Relaxed structures from a DFT study of interstitial Cl at the Lomer edge dislocation in Si (Fd-3m)

They can include metastable forms and reference structures, such as a clean host or a free molecule. Learned potentials proposed many of the starting structures, and made any amorphous part.

The defect in the dipole's cell (ClSi560, charge -1), relaxed in r2SCAN:
561
Lattice="19.118 -19.3038 -1.9265 19.1181 19.3038 1.9234 0 0 15.3992" pbc="T T T"
Si 19.198 -17.246 -0.001
Si 21.214 -15.865 -0.002
Si 17.384 -15.844 -0.001
Si 15.894 -11.677 -0.001
Si 19.627 -11.739 -0.002
Si 23.467 -11.732 -0.003
Si 12.124 -11.56 -0.001
Si 25.446 -10.368 -0.003
Si 10.193 -10.293 -0.001
Si 14.047 -10.294 -0.001
Si 17.782 -10.316 -0.001
Si 21.549 -10.345 -0.002
Si 8.272 -6.471 -0.001
Si 12.113 -6.471 -0.002
Si 15.824 -6.308 -0.002
Si 19.527 -6.191 -0.002
Si 23.39 -6.17 -0.007
Si 27.337 -6.042 -0.007
Si 31.285 -6.042 -0.007
Si 10.193 -5.237 -0.002
Si 6.49 -5.021 -0.002
Si 13.896 -5.021 -0.002
Si 17.574 -4.813 -0.002
Si 21.39 -4.803 -0.001
Si 25.273 -4.74 0.001
Si 33.35 -4.74 0.001
Si 29.311 -4.609 -0.007
Si 9.002 -1.242 -0.002
Si 11.384 -1.242 -0.001
Si 5.412 -0.762 -0.001
Si 14.973 -0.761 -0.002
Si 1.543 -0.705 -0.001
Si 18.844 -0.705 -0.002
Si 22.714 -0.66 -0.002
Si 35.909 -0.66 -0.003
Si 26.649 -0.54 0
Si 31.975 -0.54 0
Si 18.852 -18.59 1.924
Si 17.578 -14.485 1.923
Si 21.394 -14.494 1.923
Si 19.529 -13.106 1.923
Si 23.394 -13.134 1.923
Si 15.826 -12.99 1.924
Si 10.193 -9.011 1.923
Si 14.049 -9.009 1.923
Si 17.782 -8.98 1.924
Si 21.549 -8.954 1.923
Si 25.446 -8.934 1.923
Si 29.311 -8.923 1.922
Si 8.261 -7.746 1.924
Si 12.124 -7.746 1.923
Si 15.891 -7.621 1.923
Si 19.626 -7.558 1.923
Si 23.466 -7.567 1.923
Si 27.37 -7.484 1.922
Si 10.193 -3.991 1.923
Si 6.585 -3.72 1.923
Si 13.8 -3.72 1.923
Si 17.377 -3.457 1.923
Si 21.193 -3.431 1.923
Si 25.111 -3.342 1.922
Si 33.512 -3.342 1.922
Si 29.311 -3.189 1.923
Si 8.506 -2.475 1.923
Si 11.88 -2.476 1.924
Si 4.992 -2.096 1.924
Si 15.394 -2.095 1.923
Si 19.183 -2.051 1.923
Si 23.026 -2.018 1.923
Si 35.596 -2.019 1.922
Si 27.027 -1.943 1.923
Si 31.595 -1.942 1.922
Cl 29.31 -0.417 1.923
Si 7.939 1.898 1.924
Si 12.447 1.898 1.924
Si 3.938 2.025 1.925
Si 16.449 2.025 1.923
Si 20.307 2.059 1.923
Si 24.107 2.098 1.923
Si 34.516 2.098 1.922
Si 27.621 2.469 1.922
Si 31.002 2.469 1.922
Si 10.193 3.114 1.924
Si 6.043 3.345 1.924
Si 14.342 3.345 1.924
Si 18.29 3.44 1.923
Si 22.121 3.46 1.923
Si 25.706 3.722 1.923
Si 32.917 3.722 1.922
Si 29.311 3.983 1.922
Si 8.256 7.486 1.924
Si 12.13 7.486 1.924
Si 16.037 7.571 1.923
Si 19.878 7.565 1.923
Si 23.61 7.626 1.923
Si 27.381 7.744 1.922
Si 10.193 8.93 1.924
Si 14.058 8.936 1.923
Si 17.955 8.958 1.923
Si 21.722 8.988 1.923
Si 25.458 9.009 1.922
Si 23.681 12.996 1.922
Si 16.115 13.134 1.919
Si 19.976 13.112 1.923
Si 18.114 14.501 1.924
Si 21.929 14.49 1.923
Si 19.2 -17.246 3.849
Si 21.215 -15.864 3.848
Si 15.894 -11.677 3.848
Si 19.627 -11.739 3.848
Si 23.467 -11.732 3.848
Si 12.125 -11.556 3.847
Si 25.446 -10.368 3.848
Si 10.193 -10.291 3.848
Si 14.048 -10.292 3.848
Si 17.783 -10.316 3.848
Si 21.549 -10.345 3.848
Si 8.272 -6.47 3.848
Si 12.113 -6.47 3.848
Si 15.824 -6.308 3.848
Si 19.528 -6.19 3.848
Si 10.193 -5.236 3.848
Si 6.49 -5.021 3.848
Si 13.896 -5.021 3.848
Si 17.574 -4.813 3.848
Si 21.39 -4.803 3.847
Si 25.273 -4.74 3.844
Si 33.35 -4.739 3.844
Si 9.002 -1.242 3.848
Si 11.384 -1.242 3.849
Si 5.412 -0.762 3.849
Si 14.973 -0.761 3.848
Si 1.544 -0.705 3.85
Si 18.843 -0.705 3.849
Si 22.714 -0.66 3.848
Si 35.91 -0.66 3.847
Si 26.648 -0.54 3.845
Si 31.975 -0.54 3.844
Si 7.546 0.548 3.849
Si 12.839 0.548 3.849
Si 3.606 0.671 3.85
Si 16.781 0.671 3.848
Si 20.653 0.714 3.848
Si 10.193 4.575 3.849
Si 6.169 4.744 3.849
Si 14.217 4.743 3.849
Si 18.111 4.81 3.848
Si 21.927 4.818 3.847
Si 25.605 5.026 3.847
Si 33.018 5.026 3.846
Si 29.312 5.229 3.849
Si 8.231 6.038 3.849
Si 12.155 6.038 3.849
Si 16.11 6.169 3.849
Si 19.976 6.197 3.848
Si 23.679 6.314 3.847
Si 27.393 6.469 3.848
Si 31.23 6.469 3.848
Si 17.955 10.349 3.848
Si 21.722 10.324 3.847
Si 25.456 10.295 3.847
Si 14.059 10.37 3.849
Si 16.039 11.736 3.849
Si 19.878 11.745 3.848
Si 23.613 11.683 3.847
Si 12.134 11.82 3.849
Si 22.126 15.846 3.848
Si 18.311 15.873 3.848
Si 20.321 17.253 3.848
Si 17.391 -15.837 3.851
Si 23.39 -6.169 3.852
Si 27.338 -6.042 3.852
Si 31.286 -6.042 3.852
Si 29.311 -4.609 3.852
Si 24.526 0.769 3.857
Si 34.098 0.769 3.856
Si 28.113 1.26 3.88
Si 30.511 1.261 3.882
Si 18.846 -18.59 5.773
Si 17.581 -14.482 5.775
Si 21.395 -14.494 5.773
Si 19.531 -13.104 5.774
Si 23.395 -13.134 5.773
Si 15.833 -12.981 5.779
Si 10.193 -9.009 5.772
Si 14.049 -9.007 5.772
Si 17.784 -8.978 5.772
Si 21.548 -8.955 5.774
Si 25.445 -8.937 5.776
Si 29.311 -8.923 5.772
Si 8.261 -7.745 5.773
Si 12.125 -7.744 5.773
Si 15.892 -7.62 5.773
Si 19.626 -7.557 5.772
Si 23.464 -7.571 5.775
Si 27.367 -7.486 5.774
Si 10.192 -3.99 5.773
Si 6.582 -3.719 5.774
Si 13.804 -3.719 5.774
Si 17.387 -3.456 5.773
Si 21.214 -3.432 5.773
Si 25.16 -3.341 5.77
Si 33.464 -3.34 5.77
Si 29.312 -3.113 5.759
Si 8.504 -2.475 5.773
Si 11.881 -2.476 5.774
Si 4.986 -2.096 5.774
Si 15.4 -2.095 5.773
Si 19.196 -2.05 5.773
Si 23.054 -2.017 5.771
Si 35.569 -2.016 5.77
Si 27.05 -1.889 5.767
Si 31.574 -1.888 5.766
Si 7.939 1.898 5.774
Si 12.447 1.898 5.774
Si 3.939 2.025 5.775
Si 16.448 2.025 5.774
Si 20.306 2.058 5.773
Si 24.099 2.108 5.774
Si 34.525 2.108 5.773
Si 27.598 2.495 5.787
Si 31.025 2.497 5.789
Si 10.193 3.113 5.774
Si 6.044 3.345 5.774
Si 14.342 3.345 5.774
Si 18.289 3.44 5.774
Si 22.114 3.466 5.776
Si 25.686 3.743 5.784
Si 32.938 3.743 5.784
Si 29.31 3.988 5.779
Si 8.257 7.486 5.774
Si 12.13 7.486 5.774
Si 16.037 7.571 5.774
Si 19.878 7.565 5.773
Si 23.61 7.627 5.772
Si 27.38 7.747 5.771
Si 10.193 8.93 5.774
Si 14.058 8.936 5.774
Si 17.955 8.958 5.774
Si 21.722 8.988 5.772
Si 25.456 9.011 5.772
Si 23.681 12.996 5.772
Si 16.115 13.135 5.778
Si 19.976 13.113 5.773
Si 18.114 14.501 5.772
Si 21.929 14.49 5.772
Si 19.196 -17.247 7.698
Si 21.213 -15.865 7.697
Si 17.387 -15.84 7.698
Si 15.901 -11.666 7.699
Si 19.628 -11.737 7.699
Si 23.468 -11.733 7.699
Si 12.126 -11.55 7.698
Si 25.446 -10.369 7.699
Si 10.193 -10.287 7.699
Si 14.05 -10.289 7.698
Si 17.788 -10.309 7.699
Si 21.55 -10.345 7.699
Si 8.272 -6.47 7.699
Si 12.114 -6.47 7.698
Si 15.825 -6.307 7.699
Si 19.53 -6.191 7.698
Si 23.395 -6.165 7.698
Si 27.35 -6.032 7.696
Si 31.274 -6.032 7.696
Si 10.193 -5.236 7.698
Si 6.489 -5.021 7.699
Si 13.897 -5.021 7.698
Si 17.577 -4.813 7.698
Si 21.394 -4.803 7.698
Si 25.286 -4.737 7.696
Si 33.338 -4.737 7.696
Si 29.312 -4.565 7.691
Si 9.002 -1.242 7.698
Si 11.384 -1.242 7.699
Si 5.409 -0.763 7.699
Si 14.976 -0.762 7.698
Si 1.538 -0.706 7.699
Si 18.849 -0.706 7.698
Si 22.725 -0.663 7.697
Si 35.899 -0.663 7.696
Si 26.669 -0.542 7.695
Si 31.955 -0.541 7.695
Si 7.545 0.547 7.699
Si 12.841 0.547 7.698
Si 3.602 0.67 7.699
Si 16.784 0.671 7.698
Si 20.659 0.714 7.697
Si 24.533 0.771 7.696
Si 34.092 0.771 7.695
Si 28.119 1.256 7.697
Si 30.503 1.255 7.698
Si 10.193 4.575 7.699
Si 6.169 4.744 7.699
Si 14.217 4.743 7.699
Si 18.11 4.81 7.699
Si 21.925 4.822 7.699
Si 25.598 5.038 7.705
Si 33.026 5.039 7.705
Si 29.312 5.245 7.695
Si 8.231 6.038 7.699
Si 12.155 6.038 7.699
Si 16.109 6.169 7.699
Si 19.974 6.2 7.699
Si 23.672 6.322 7.702
Si 27.39 6.478 7.699
Si 31.233 6.478 7.698
Si 17.956 10.348 7.7
Si 21.721 10.326 7.696
Si 25.456 10.297 7.696
Si 14.06 10.367 7.702
Si 16.041 11.733 7.701
Si 19.877 11.746 7.697
Si 23.612 11.684 7.697
Si 12.138 11.818 7.701
Si 22.117 15.847 7.698
Si 18.291 15.872 7.698
Si 20.308 17.254 7.697
Si 18.846 -18.59 9.624
Si 17.58 -14.483 9.622
Si 21.393 -14.495 9.622
Si 19.53 -13.106 9.622
Si 23.393 -13.136 9.622
Si 15.833 -12.982 9.618
Si 10.193 -9.009 9.625
Si 14.049 -9.007 9.624
Si 17.784 -8.978 9.625
Si 21.55 -8.954 9.623
Si 25.448 -8.931 9.622
Si 29.312 -8.922 9.622
Si 8.261 -7.744 9.624
Si 12.125 -7.744 9.624
Si 15.893 -7.62 9.624
Si 19.628 -7.557 9.624
Si 23.467 -7.567 9.623
Si 27.374 -7.478 9.622
Si 10.193 -3.99 9.623
Si 6.582 -3.719 9.623
Si 13.804 -3.719 9.623
Si 17.389 -3.457 9.623
Si 21.217 -3.432 9.623
Si 25.164 -3.339 9.622
Si 33.46 -3.339 9.622
Si 29.312 -3.109 9.622
Si 8.504 -2.475 9.623
Si 11.882 -2.476 9.623
Si 4.985 -2.096 9.624
Si 15.401 -2.096 9.623
Si 19.198 -2.05 9.623
Si 23.057 -2.016 9.623
Si 35.565 -2.016 9.622
Si 27.058 -1.888 9.622
Si 31.566 -1.888 9.622
Si 7.938 1.898 9.623
Si 12.448 1.897 9.623
Si 3.936 2.024 9.624
Si 16.45 2.024 9.623
Si 20.31 2.057 9.622
Si 24.106 2.101 9.623
Si 34.518 2.102 9.621
Si 27.625 2.483 9.621
Si 30.998 2.482 9.622
Si 10.193 3.113 9.623
Si 6.043 3.345 9.623
Si 14.343 3.344 9.623
Si 18.292 3.439 9.623
Si 22.119 3.464 9.623
Si 25.701 3.727 9.622
Si 32.922 3.727 9.622
Si 29.312 4.001 9.622
Si 8.257 7.486 9.624
Si 12.13 7.486 9.624
Si 16.037 7.571 9.625
Si 19.877 7.566 9.624
Si 23.604 7.637 9.622
Si 27.379 7.754 9.622
Si 10.193 8.931 9.623
Si 14.058 8.934 9.625
Si 17.955 8.958 9.624
Si 21.716 8.995 9.623
Si 25.454 9.015 9.622
Si 23.679 12.997 9.622
Si 16.11 13.138 9.624
Si 19.974 13.112 9.623
Si 18.11 14.501 9.623
Si 21.927 14.49 9.623
Si 19.199 -17.246 11.548
Si 21.215 -15.865 11.547
Si 17.391 -15.838 11.546
Si 15.894 -11.677 11.549
Si 19.626 -11.74 11.548
Si 23.466 -11.733 11.546
Si 12.125 -11.556 11.55
Si 25.445 -10.37 11.545
Si 10.193 -10.291 11.548
Si 14.048 -10.292 11.549
Si 17.782 -10.316 11.548
Si 21.547 -10.347 11.546
Si 8.272 -6.47 11.549
Si 12.114 -6.469 11.549
Si 15.825 -6.307 11.549
Si 19.531 -6.19 11.548
Si 23.395 -6.165 11.547
Si 27.349 -6.032 11.549
Si 31.274 -6.032 11.549
Si 10.193 -5.236 11.548
Si 6.489 -5.02 11.549
Si 13.897 -5.021 11.548
Si 17.577 -4.813 11.548
Si 21.394 -4.802 11.548
Si 25.286 -4.736 11.548
Si 33.338 -4.737 11.548
Si 9.002 -1.242 11.548
Si 11.384 -1.242 11.548
Si 5.409 -0.763 11.549
Si 14.976 -0.762 11.548
Si 1.538 -0.706 11.549
Si 18.849 -0.706 11.548
Si 22.725 -0.663 11.549
Si 35.899 -0.663 11.548
Si 26.669 -0.541 11.549
Si 31.955 -0.541 11.549
Si 7.545 0.547 11.548
Si 12.841 0.547 11.548
Si 3.602 0.67 11.549
Si 16.784 0.671 11.548
Si 20.659 0.714 11.548
Si 24.533 0.771 11.549
Si 34.092 0.772 11.548
Si 28.12 1.255 11.545
Si 30.504 1.256 11.546
Si 10.193 4.574 11.548
Si 6.169 4.743 11.548
Si 14.217 4.742 11.548
Si 18.111 4.809 11.547
Si 21.925 4.821 11.546
Si 25.598 5.039 11.539
Si 33.025 5.038 11.539
Si 29.312 5.245 11.548
Si 8.231 6.038 11.548
Si 12.155 6.038 11.548
Si 16.111 6.167 11.548
Si 19.975 6.198 11.547
Si 23.672 6.322 11.542
Si 27.39 6.478 11.545
Si 31.233 6.478 11.545
Si 17.954 10.349 11.549
Si 21.72 10.326 11.549
Si 25.455 10.297 11.548
Si 14.057 10.372 11.548
Si 16.038 11.736 11.548
Si 19.876 11.746 11.549
Si 23.612 11.684 11.548
Si 12.131 11.826 11.548
Si 22.115 15.847 11.548
Si 18.288 15.872 11.548
Si 20.306 17.253 11.548
Si 29.312 -4.566 11.553
Si 18.851 -18.59 13.473
Si 17.578 -14.486 13.474
Si 21.394 -14.494 13.472
Si 19.529 -13.107 13.473
Si 23.394 -13.134 13.471
Si 15.826 -12.99 13.474
Si 10.193 -9.011 13.474
Si 14.048 -9.009 13.474
Si 17.782 -8.981 13.473
Si 21.547 -8.956 13.47
Si 25.444 -8.937 13.468
Si 29.311 -8.923 13.472
Si 8.262 -7.746 13.473
Si 12.124 -7.746 13.473
Si 15.891 -7.621 13.473
Si 19.625 -7.559 13.472
Si 23.463 -7.571 13.469
Si 27.367 -7.486 13.47
Si 10.192 -3.99 13.473
Si 6.582 -3.719 13.473
Si 13.804 -3.719 13.473
Si 17.387 -3.456 13.473
Si 21.214 -3.432 13.473
Si 25.16 -3.34 13.474
Si 33.463 -3.341 13.474
Si 29.312 -3.112 13.485
Si 8.504 -2.475 13.473
Si 11.881 -2.476 13.473
Si 4.986 -2.096 13.474
Si 15.4 -2.095 13.473
Si 19.196 -2.05 13.473
Si 23.054 -2.016 13.474
Si 35.569 -2.016 13.474
Si 27.05 -1.888 13.477
Si 31.574 -1.888 13.477
Si 7.939 1.898 13.473
Si 12.447 1.898 13.473
Si 3.938 2.024 13.474
Si 16.448 2.025 13.472
Si 20.306 2.058 13.472
Si 24.099 2.108 13.471
Si 34.525 2.108 13.47
Si 27.598 2.496 13.455
Si 31.025 2.497 13.456
Si 10.193 3.113 13.473
Si 6.043 3.345 13.473
Si 14.342 3.345 13.473
Si 18.29 3.439 13.473
Si 22.115 3.466 13.471
Si 25.686 3.743 13.461
Si 32.938 3.743 13.461
Si 29.311 3.989 13.465
Si 8.257 7.486 13.473
Si 12.13 7.486 13.473
Si 16.038 7.57 13.472
Si 19.879 7.564 13.472
Si 23.611 7.626 13.472
Si 27.38 7.748 13.473
Si 10.193 8.931 13.473
Si 14.059 8.934 13.471
Si 17.957 8.956 13.472
Si 21.723 8.988 13.472
Si 25.456 9.011 13.472
Si 23.679 12.997 13.473
Si 16.11 13.138 13.473
Si 19.973 13.113 13.473
Si 18.11 14.502 13.473
Si 21.927 14.49 13.473
Si 7.546 0.548 15.398
Si 12.839 0.548 15.398
Si 3.605 0.671 15.399
Si 16.781 0.671 15.397
Si 20.653 0.714 15.397
Si 24.526 0.769 15.389
Si 34.097 0.769 15.387
Si 28.113 1.261 15.363
Si 30.511 1.261 15.363
Si 10.193 4.575 15.398
Si 6.169 4.743 15.398
Si 14.217 4.743 15.398
Si 18.111 4.81 15.398
Si 21.928 4.818 15.399
Si 25.605 5.026 15.398
Si 33.019 5.026 15.398
Si 29.312 5.229 15.395
Si 8.231 6.038 15.398
Si 12.155 6.038 15.398
Si 16.11 6.169 15.398
Si 19.976 6.197 15.398
Si 23.679 6.314 15.397
Si 27.394 6.469 15.396
Si 31.23 6.469 15.396
Si 17.957 10.347 15.396
Si 21.722 10.323 15.397
Si 25.456 10.294 15.397
Si 14.06 10.367 15.395
Si 16.041 11.732 15.396
Si 19.879 11.744 15.397
Si 23.613 11.683 15.397
Si 12.137 11.818 15.396
Si 22.117 15.847 15.398
Si 18.29 15.872 15.398
Si 20.308 17.254 15.398
